Relaxed structures: amorphous Zr64Ni29W7

A learned potential made each cell by melting and quenching, and DFT then relaxed it at 0 K.

A cell of the glass, with its volume free (29 Ni, 7 W and 64 Zr atoms), relaxed in r2SCAN:
100
Lattice="12.3566 0 0 0 12.3566 0 0 0 12.3566" pbc="T T T"
Zr 12.124 11.656 0.065
Ni 9.902 6.758 0.17
Zr 2.856 10.653 0.214
Zr 7.078 2.242 0.528
Zr 7.194 7.08 0.536
Zr 3.485 3.268 0.608
Ni 5.919 4.567 0.559
Zr 0.416 7.467 0.606
Zr 0.439 2.534 0.698
Zr 8.907 11.855 0.969
Ni 2.749 8.367 1.309
Zr 11.096 4.844 1.363
Ni 3.74 0.835 1.595
Ni 8.031 9.378 1.618
Zr 6.02 11.947 1.814
Ni 9.757 2.703 1.941
Zr 5.203 8.938 2.074
W 1.322 0.278 2.183
Ni 11.136 0.572 2.301
Zr 0.551 9.814 2.386
Zr 7.997 4.578 2.564
Zr 1.67 4.825 2.586
Zr 4.767 5.635 2.648
Zr 9.962 7.704 2.666
Zr 5.309 2.483 3.072
Ni 0.387 7.003 3.141
Zr 3.189 11.082 3.331
Zr 8.162 1.386 3.466
Zr 10.359 10.866 3.539
Zr 7.007 7.216 3.747
Zr 11.882 2.484 3.786
Zr 2.789 7.978 3.811
Zr 7.679 10.179 3.868
Ni 5.254 0.047 4.214
Zr 2.619 1.799 4.217
Ni 9.599 3.595 4.343
Ni 3.588 4.131 4.491
Zr 11.593 5.415 4.711
Zr 0.454 11.779 5.001
Ni 9.384 8.248 5.072
Zr 5.081 9.75 5.137
Zr 12.184 8.591 5.164
Zr 6.077 4.469 5.31
Ni 2.088 9.862 5.427
Ni 1.196 3.736 5.471
W 4.882 6.95 5.57
Ni 5.32 1.914 5.744
Zr 8.855 5.707 5.742
Zr 10.207 0.84 5.794
Zr 2.223 5.941 5.889
Zr 7.058 12.189 6.038
Ni 11.06 3.52 6.399
Zr 8.345 2.802 6.617
Zr 9.876 10.263 6.661
Zr 3.437 11.988 6.683
Zr 7.191 8.139 6.816
Zr 0.753 1.644 7.13
Zr 3.46 3.166 7.247
Zr 3.271 8.582 7.31
Zr 10.753 7.288 7.447
Ni 5.538 10.399 7.512
Ni 4.825 5.692 7.604
Ni 5.98 3.3 7.775
Ni 11.498 12.16 7.945
Ni 8.829 0.344 8.039
Ni 1.025 7.25 8.021
Zr 0.333 9.79 7.95
Zr 0.388 4.656 8.073
Zr 7.235 5.316 8.416
Zr 5.892 0.876 8.517
W 10.798 2.191 8.632
W 9.971 4.723 8.671
Zr 7.682 10.463 8.889
Ni 3.401 0.995 8.974
Zr 2.977 5.697 9.284
Ni 10.359 9.273 9.29
Zr 5.475 7.859 9.589
Zr 4.337 10.584 9.645
Zr 8.274 2.514 9.716
Zr 1.542 11.767 9.741
Zr 8.602 7.55 9.762
Zr 1.896 2.763 10.092
Zr 10.144 11.762 10.122
Zr 5.114 3.576 10.279
Zr 11.586 6.756 10.324
Zr 2.089 8.39 10.416
Ni 12.171 1.2 10.512
W 11.355 3.905 10.743
Ni 6.208 5.811 10.812
Ni 12.312 9.647 10.813
W 7.432 0.168 10.984
Zr 4.595 0.718 11.396
Zr 8.611 4.793 11.524
W 1.232 5.027 11.715
Zr 6.792 9.986 11.744
Ni 2.011 0.799 11.946
Ni 4.531 8.781 11.876
Zr 10.039 1.852 12.008
Zr 10.053 9.206 12.112
Zr 3.785 6.371 12.234

A cell of the glass, with its volume free (29 Ni, 7 W and 64 Zr atoms), relaxed in r2SCAN:
100
Lattice="12.3637 0 0 0 12.3637 0 0 0 12.3637" pbc="T T T"
Ni 1.646 0.204 0.062
Zr 0.465 7.777 0.068
Zr 5.446 8.273 0.099
W 11.519 12.267 0.245
Ni 4.28 0.726 0.498
Zr 7.249 1.128 0.921
Zr 8.968 11.082 1.171
Zr 2.71 2.67 1.269
Ni 10.498 8.38 1.396
Ni 1.706 5.862 1.542
Zr 5.718 10.974 1.512
W 10.042 1.902 1.653
Zr 6.919 3.623 1.742
Zr 4.223 5.401 1.663
Zr 9.47 5.951 1.8
Zr 0.244 10.4 1.821
Zr 12.217 4.028 2.102
W 0.358 1.138 2.23
Ni 6.369 6.606 2.243
Zr 2.925 8.44 2.194
Zr 7.836 8.512 2.36
Zr 2.813 12.007 2.487
Ni 5.313 8.912 2.999
Zr 0.035 7.346 3.068
Ni 9.449 3.85 3.233
W 10.392 12.344 3.211
Zr 5.084 1.547 3.374
Zr 10.339 9.694 3.803
Ni 4.506 6.654 3.94
Ni 4.442 3.994 4.028
Zr 7.537 11.113 3.98
Zr 8.123 1.833 4.069
Ni 1.361 9.63 4.093
Zr 2.051 2.336 4.178
Zr 6.91 4.998 4.208
Zr 2.219 5.336 4.238
Ni 11.364 4.892 4.297
Zr 11.274 2.191 4.672
Zr 9.645 6.784 4.726
Zr 4.421 10.826 4.817
Zr 0.658 11.92 4.813
Zr 6.441 8.136 5.161
Zr 2.868 8.09 5.383
Ni 3.406 0.615 5.451
Ni 0.121 6.587 5.492
Ni 6.351 0.381 5.638
Zr 9.6 12.084 5.952
Zr 11.898 9.109 6.112
Zr 5.843 2.828 6.295
Ni 3.231 3.316 6.267
Zr 9.29 3.875 6.398
W 8.959 9.001 6.37
Zr 0.244 4.152 6.48
Zr 4.71 5.647 6.567
W 7.608 5.906 6.577
Ni 4.704 9.398 6.883
Ni 12.014 11.654 7.24
Zr 1.668 1.384 7.295
Zr 6.892 10.81 7.3
Zr 2.147 10.384 7.413
Zr 1.114 6.938 7.747
Zr 4.489 0.256 7.836
Zr 10.12 6.753 7.759
Zr 10.92 1.756 7.974
Ni 3.719 7.585 8.04
Zr 6.87 7.884 8.173
Zr 7.571 1.398 8.459
Zr 9.7 10.916 8.539
Zr 2.583 4.311 8.552
W 4.947 2.77 8.93
Zr 7.379 4.643 9.09
Zr 11.927 9.012 9.119
Ni 0.706 2.609 9.272
Zr 11.547 4.536 9.416
Ni 9.081 8.641 9.445
Ni 9.36 3.053 9.503
Zr 4.814 9.718 9.461
Ni 2.703 11.387 9.705
Zr 0.147 12.079 9.739
Zr 4.743 6.186 9.999
Ni 0.055 6.71 10.179
Zr 2.406 8.297 10.152
Zr 2.763 1.564 10.49
Ni 7.027 7.576 10.555
Zr 5.586 0.412 10.735
Zr 7.443 10.375 10.751
Ni 7.253 2.602 10.92
Zr 9.392 0.711 11
Zr 9.787 6.725 11.019
Zr 1.825 4.896 11.507
Zr 10.589 9.829 11.451
Ni 0.858 10.325 11.456
Zr 4.93 3.468 11.587
Zr 12.212 2.399 11.76
Zr 9.399 3.749 12.066
Zr 3.318 10.577 12.092
Zr 7.065 5.688 12.159
Ni 3.236 7.002 12.167
Ni 11.7 5.362 12.271
Ni 8.391 8.507 12.316

A cell of the glass, with its volume free (29 Ni, 7 W and 64 Zr atoms), relaxed in r2SCAN:
100
Lattice="12.3391 0 0 0 12.3391 0 0 0 12.3391" pbc="T T T"
Zr 1.859 9.31 0.031
Ni 11.538 9.752 0.005
Zr 1.861 2.492 0.05
Zr 5.08 7.744 0.265
Zr 4.557 4.331 0.46
Zr 2.079 6.107 0.644
Ni 9.589 1.109 0.766
Zr 7.598 2.975 0.837
Zr 11.876 4.86 1.114
Zr 7.104 12.152 1.197
W 9.749 7.613 1.257
W 7.333 9.218 1.413
Zr 4.425 10.568 1.41
Zr 4.571 1.563 1.496
Ni 9.868 3.524 1.834
Zr 7.435 6.151 1.822
Zr 10.041 10.738 1.95
Zr 12.303 8.118 2.081
Ni 3.048 8.348 2.091
Ni 0.236 10.971 2.131
Ni 4.244 6.208 2.163
Zr 11.715 1.649 2.287
Zr 2.071 0.412 2.592
Zr 2.294 3.721 2.832
Ni 0.686 5.713 3.176
W 10.257 6.057 3.181
Zr 8.85 0.989 3.255
Ni 6.379 2.225 3.272
Zr 5.615 8.234 3.452
W 7.225 10.696 3.454
Zr 5.425 4.717 3.685
Zr 1.881 9.845 3.768
Zr 4.868 12.057 3.931
Zr 8.491 3.925 4.001
Zr 8.848 8.399 3.966
Zr 2.9 6.746 4.232
Ni 11.412 9.498 4.155
Zr 11.674 3.913 4.543
Ni 7.48 6.22 4.682
Ni 1.19 1.923 4.787
Ni 9.439 11.169 4.804
Zr 11.967 11.836 4.814
Ni 10.437 1.537 5.116
Zr 4.032 2.298 5.061
Ni 1.768 4.613 5.246
Zr 0.01 7.13 5.193
Zr 7.197 1.151 5.605
Ni 6.571 3.882 5.783
Zr 4.016 9.527 5.788
Ni 4.118 4.756 5.995
Zr 9.794 5.984 6.125
Zr 7.085 10.213 6.161
Zr 5.54 6.91 6.35
Zr 2.246 12.322 6.515
W 4.995 0.073 6.624
Zr 10.379 9.204 6.614
Ni 7.975 7.84 6.779
Zr 9.191 2.85 6.922
Zr 12.158 2.093 7.03
Zr 1.098 9.443 6.965
Ni 0.033 4.891 7.058
Zr 9.816 12.193 7.303
Zr 2.261 6.451 7.39
Zr 2.482 3.398 7.57
Zr 7.633 5.159 7.845
Ni 0.014 11.808 7.875
Zr 5.549 3.051 8.066
W 11.982 7.234 8.126
Ni 3.553 8.472 8.27
Ni 3.691 1.194 8.387
Ni 4.688 5.484 8.396
Zr 4.878 10.578 8.506
Zr 7.017 0.496 8.695
Zr 8.277 10.147 8.82
Zr 10.72 4.502 8.956
Zr 9.431 7.263 9.088
Ni 10.712 1.464 9.249
Zr 6.272 7.899 9.338
Zr 11.494 9.932 9.528
Zr 1.115 1.43 9.63
Ni 1.497 8.248 9.642
Zr 2.086 10.836 9.69
Zr 8.416 2.828 10.006
Zr 1.011 4.692 10.126
W 3.491 3.603 10.242
Zr 3.462 6.601 10.304
Zr 6.324 5.226 10.63
Zr 4.253 0.713 10.744
Ni 3.936 9.294 10.71
Zr 9.461 12.172 10.88
Ni 5.792 2.74 11.073
Zr 11.895 7.185 11.214
Zr 6.278 10.452 11.181
Ni 7.077 0.837 11.32
Zr 9.212 9.218 11.473
Zr 11.055 2.685 11.596
Ni 7.489 7.481 11.703
Zr 9.27 5.415 11.778
Zr 0.05 12.157 12.072
Ni 2.568 12.021 12.267

A cell of the glass, with its volume free (29 Ni, 7 W and 64 Zr atoms), relaxed in r2SCAN:
100
Lattice="12.3538 0 0 0 12.3538 0 0 0 12.3538" pbc="T T T"
Zr 0.922 1.291 0.104
Ni 5.474 2.621 0.109
Zr 0.801 5.613 0.104
Zr 4.069 9.405 0.142
Zr 11.047 3.393 0.297
Zr 8.073 1.974 0.414
Ni 1.728 7.902 0.393
Ni 11.48 11.275 0.361
Zr 8.888 5.74 0.471
Zr 8.829 10.777 0.751
Zr 3.329 12.345 0.933
Zr 3.077 3.42 0.99
Zr 6.025 4.849 1.497
Zr 3.668 6.768 1.729
Zr 6.773 8.106 1.726
Ni 9.297 8.309 1.762
Zr 10.755 0.853 2.108
Ni 0.866 11.895 2.095
Zr 5.93 11.177 2.161
Zr 11.222 6.585 2.38
Zr 1.402 9.252 2.448
Zr 5.534 1.831 2.699
Ni 1.402 6.193 2.728
W 8.134 0.463 2.81
Zr 0.112 3.459 2.758
Zr 9.142 3.602 2.812
Ni 4.318 9.036 2.783
Ni 8.266 5.946 3.008
Zr 10.864 10.014 3.206
Ni 8.242 10.322 3.391
Zr 2.437 1.605 3.513
Zr 3.748 4.401 3.716
Ni 6.579 4.034 3.804
Zr 3.422 11.089 4.145
Zr 5.925 6.43 4.193
Ni 7.768 2.132 4.543
Zr 9.007 7.826 4.472
Zr 0.175 12.197 4.533
Ni 10.487 5.378 4.614
Zr 6.139 9.302 4.638
W 12.072 7.593 4.82
Zr 2.969 7.709 4.781
Zr 1.121 5.104 4.964
Zr 10.482 2.585 5.103
Zr 6.362 12.185 5.237
W 1.184 9.706 5.275
Zr 9.543 12.141 5.405
Ni 3.828 0.802 5.671
Ni 2.966 3.145 5.781
Zr 8.181 4.762 5.853
Ni 8.499 9.899 5.922
Zr 5.432 2.801 5.967
W 4.203 5.628 6.265
Zr 0.73 2.365 6.417
Zr 11.242 9.774 6.682
W 7.859 1.982 6.92
Zr 11.308 4.886 7.031
W 9.84 7.146 6.966
Ni 11.821 0.169 7.098
Zr 6.641 7.358 7.088
Zr 3.87 9.746 7.107
Zr 2 12.004 7.115
Zr 1.075 7.211 7.197
Ni 6.428 10.146 7.194
Ni 7.916 12.01 7.509
Ni 3.262 1.852 7.916
Ni 1.344 9.616 8.021
Zr 5.343 0.224 8.174
Zr 10.301 1.903 8.158
Zr 2.422 4.356 8.224
Zr 5.706 4.466 8.378
Zr 8.598 9.155 8.411
Ni 10.103 11.517 8.433
Zr 3.9 7.062 8.538
Zr 8.835 5.499 9.051
Zr 11.241 7.65 9.317
Zr 1.08 1.52 9.409
Ni 6.523 6.865 9.565
Zr 7.497 2.217 9.684
Zr 5.62 9.401 9.665
Zr 12.304 10.991 9.705
Ni 1.12 6.057 9.784
Zr 11.849 4.06 9.881
Zr 3.068 11.441 10.05
Zr 8.028 11.573 10.04
Zr 1.923 8.493 10.274
Zr 4.043 2.397 10.39
Ni 10.08 10.172 10.659
Ni 9.342 3.663 10.813
Ni 1.765 3.695 11.006
Zr 10.494 0.802 11.1
Zr 6.616 4.705 11.092
Zr 3.699 5.716 11.131
Zr 8.311 8.115 11.185
Ni 10.798 6.032 11.262
Zr 5.828 0.087 11.707
Ni 5.748 7.301 11.916
Ni 6.593 9.908 12.012
W 1.364 10.531 12.146
Zr 11.362 8.606 12.339

A cell of the glass, with its volume free (29 Ni, 7 W and 64 Zr atoms), relaxed in r2SCAN:
100
Lattice="12.3468 0 0 0 12.3468 0 0 0 12.3468" pbc="T T T"
W 10.226 4.641 0.043
Zr 4.146 9.299 0.095
Zr 1.22 11.986 0.27
Zr 10.787 1.625 0.369
Zr 0.585 3.851 0.469
Ni 3.772 11.973 0.69
Zr 11.99 7.001 0.833
W 4.517 6.547 1.24
Ni 12.117 9.637 1.234
Zr 5.665 1.551 1.451
Zr 6.965 7.857 1.546
Zr 6.423 10.857 1.51
Zr 8.337 3.217 1.695
Zr 2.622 2.042 1.832
Ni 2.156 5.443 1.752
Zr 9.429 9.705 1.795
Ni 11.041 11.77 1.77
Zr 1.938 8.204 1.953
Ni 4.2 4.131 2.122
Zr 9.524 6.204 2.286
Ni 0.233 1.309 2.402
Zr 9.103 0.511 2.989
Zr 11.112 3.329 3.076
Zr 6.425 5.351 3.103
Zr 0.821 11.041 3.176
Zr 4.635 8.765 3.288
Zr 4.014 11.945 3.32
Ni 6.656 0.786 3.613
Ni 1.661 3.66 3.572
Zr 0.394 5.853 3.729
Zr 11.383 8.406 3.761
Ni 8.588 8.112 3.873
Zr 3.536 5.991 4.011
Ni 9.978 10.533 4.203
Zr 4.589 2.748 4.256
Ni 11.251 0.291 4.396
Zr 7.255 10.408 4.392
Zr 7.817 2.97 4.737
Zr 1.146 1.445 4.934
Zr 1.829 8.689 4.901
Ni 10.2 2.367 5.226
Zr 9.671 5.659 5.262
Ni 2.474 11.192 5.346
Zr 6.656 7.622 5.723
Zr 5.868 0.47 5.936
Ni 3.352 1.061 6.107
Zr 4.507 9.884 6.145
Zr 11.987 10.799 6.127
Zr 9.035 0.072 6.222
Zr 2.561 4.109 6.183
Zr 9.493 8.833 6.334
Zr 11.943 3.949 6.416
Zr 5.395 4.811 6.361
Zr 0.054 7.039 6.61
Ni 6.837 2.69 6.992
Ni 7.763 5.628 6.99
Zr 3.23 7.046 7.081
W 11.425 1.285 7.202
W 7.16 10.374 7.156
Ni 1.491 12.175 7.182
Zr 9.191 3.227 7.715
W 4.484 2.484 7.898
W 10.44 5.98 8.002
Ni 10.305 11.08 8.146
Zr 1.627 2.18 8.246
Ni 5.547 6.791 8.244
Zr 2.122 9.62 8.183
Ni 1.034 5.03 8.307
Zr 3.937 12.134 8.455
Zr 7.028 0.742 8.729
Zr 8.084 7.45 8.782
Ni 1.277 7.368 9.013
Zr 11.188 8.813 8.992
Zr 5.399 9.444 9.082
Zr 3.613 4.749 9.238
Zr 6.731 4.543 9.254
Zr 0.495 11.851 9.509
Zr 10.022 0.714 9.694
Zr 11.405 3.349 9.693
Ni 3.573 7.788 9.674
Zr 8.399 10.32 9.749
Ni 9.248 5.136 9.998
Ni 5.568 2.159 10.22
Ni 1.505 3.925 10.449
Zr 11.955 6.1 10.421
Ni 3.017 11.071 10.702
Ni 0.558 1.599 11.031
Zr 3.151 1.763 10.955
Zr 8.288 2.751 11.026
Zr 5.768 7.052 10.99
Zr 1.168 9.14 11.167
Zr 5.516 11.963 11.188
Zr 10.875 10.653 11.547
Zr 2.477 6.478 11.641
Zr 9.366 7.756 11.598
Ni 6.961 9.504 11.698
Zr 5.607 4.037 12.156
W 7.824 5.567 12.196
Zr 8.311 0.003 12.341
Ni 3.142 4.05 12.284

A cell of the glass, with its volume free (29 Ni, 7 W and 64 Zr atoms), relaxed in r2SCAN:
100
Lattice="12.3656 0 0 0 12.3656 0 0 0 12.3656" pbc="T T T"
Zr 2.03 7.821 0.153
Zr 6.703 8.145 0.244
Ni 6.232 3.39 0.417
Zr 4.326 0.802 0.529
W 9.157 9.655 0.777
Zr 1.728 4.749 0.93
Zr 10.701 5.342 0.934
Zr 4.05 9.758 0.988
Zr 0.971 0.153 1.083
Ni 9.052 7.185 1.112
W 8.827 12.257 1.18
Zr 8.779 2.812 1.347
Ni 1.29 10.055 1.303
Ni 6.624 1.175 1.473
Ni 11.173 11.089 1.471
Ni 2.454 2.279 1.569
Zr 11.718 8.369 1.875
Zr 12.144 3.033 2.079
Zr 7.25 5.469 2.148
W 3.393 6.447 2.249
Zr 6.681 10.831 2.152
Zr 4.536 3.719 2.318
Ni 2.887 11.7 2.54
Ni 7.963 8.51 2.725
Zr 5.545 7.818 3.318
Zr 10.792 0.915 3.43
Ni 6.811 2.918 3.388
Ni 2.208 4.039 3.515
Zr 2.379 8.623 3.452
Ni 4.57 10.331 3.495
Zr 0.519 6 3.61
Zr 9.538 10.426 3.604
Zr 5.058 0.662 3.742
W 8.052 0.657 3.667
Zr 0.4 10.976 3.735
Zr 9.722 6.798 3.809
Zr 2.066 1.463 3.947
Zr 9.377 3.622 4.171
Ni 4.587 3.096 4.816
Zr 3.585 5.831 4.971
Ni 7.49 7.956 5.023
Zr 12.337 3.428 5.189
Zr 6.827 5.075 5.171
Zr 6.58 10.508 5.248
Zr 12.033 8.516 5.371
Ni 4.467 8.835 5.398
Zr 2.944 11.077 5.431
Ni 9.499 9.187 5.743
Zr 6.868 2.027 6.026
Ni 2.425 3.44 5.976
Ni 11.41 10.909 6.081
Zr 9.191 12.095 6.223
Zr 0.231 0.729 6.301
Zr 11.077 5.611 6.38
Ni 5.51 12.278 6.733
Zr 3.503 1.356 6.782
Zr 2.557 8.186 6.808
Zr 10.048 2.699 7.015
W 4.782 4.259 7.089
Zr 8.806 7.095 7.08
Zr 5.774 7.327 7.085
Zr 1.59 5.417 7.349
Ni 7.698 9.492 7.278
Ni 12.181 7.688 7.745
Zr 4.441 10.298 7.972
Zr 0.974 10.709 8.102
Zr 7.507 4.443 8.159
Zr 10.346 9.489 8.265
Ni 5.833 2.087 8.361
Ni 8.277 1.796 8.603
Zr 0.302 2.88 8.577
Zr 7.191 11.757 8.611
W 3.998 6.113 8.701
Zr 10.664 0.463 8.825
Ni 1.91 0.599 8.793
W 3.118 3.153 8.818
Zr 11.486 5.73 9.408
Ni 8.967 6.229 9.473
Zr 1.4 8.036 9.594
Zr 7.513 8.597 9.653
Zr 4.417 0.549 9.765
Ni 6.202 6.396 9.863
Zr 5.43 3.699 10.243
Zr 9.88 3.367 10.265
Zr 2.11 5.069 10.417
Zr 4.453 8.568 10.351
Ni 0.211 12.332 10.481
Zr 9.256 11.066 10.796
Zr 2.472 10.954 11.013
Zr 7.537 1.43 11.194
Zr 1.632 2.003 11.18
Zr 10.15 7.799 11.169
Ni 12.067 3.945 11.502
Zr 12.046 10.088 11.486
Zr 6.215 11.011 11.503
Zr 7.849 5.306 11.602
Ni 0.053 6.575 11.727
Ni 3.691 3.304 11.984
Zr 10.874 1.23 12.134
Zr 4.721 5.94 12.243
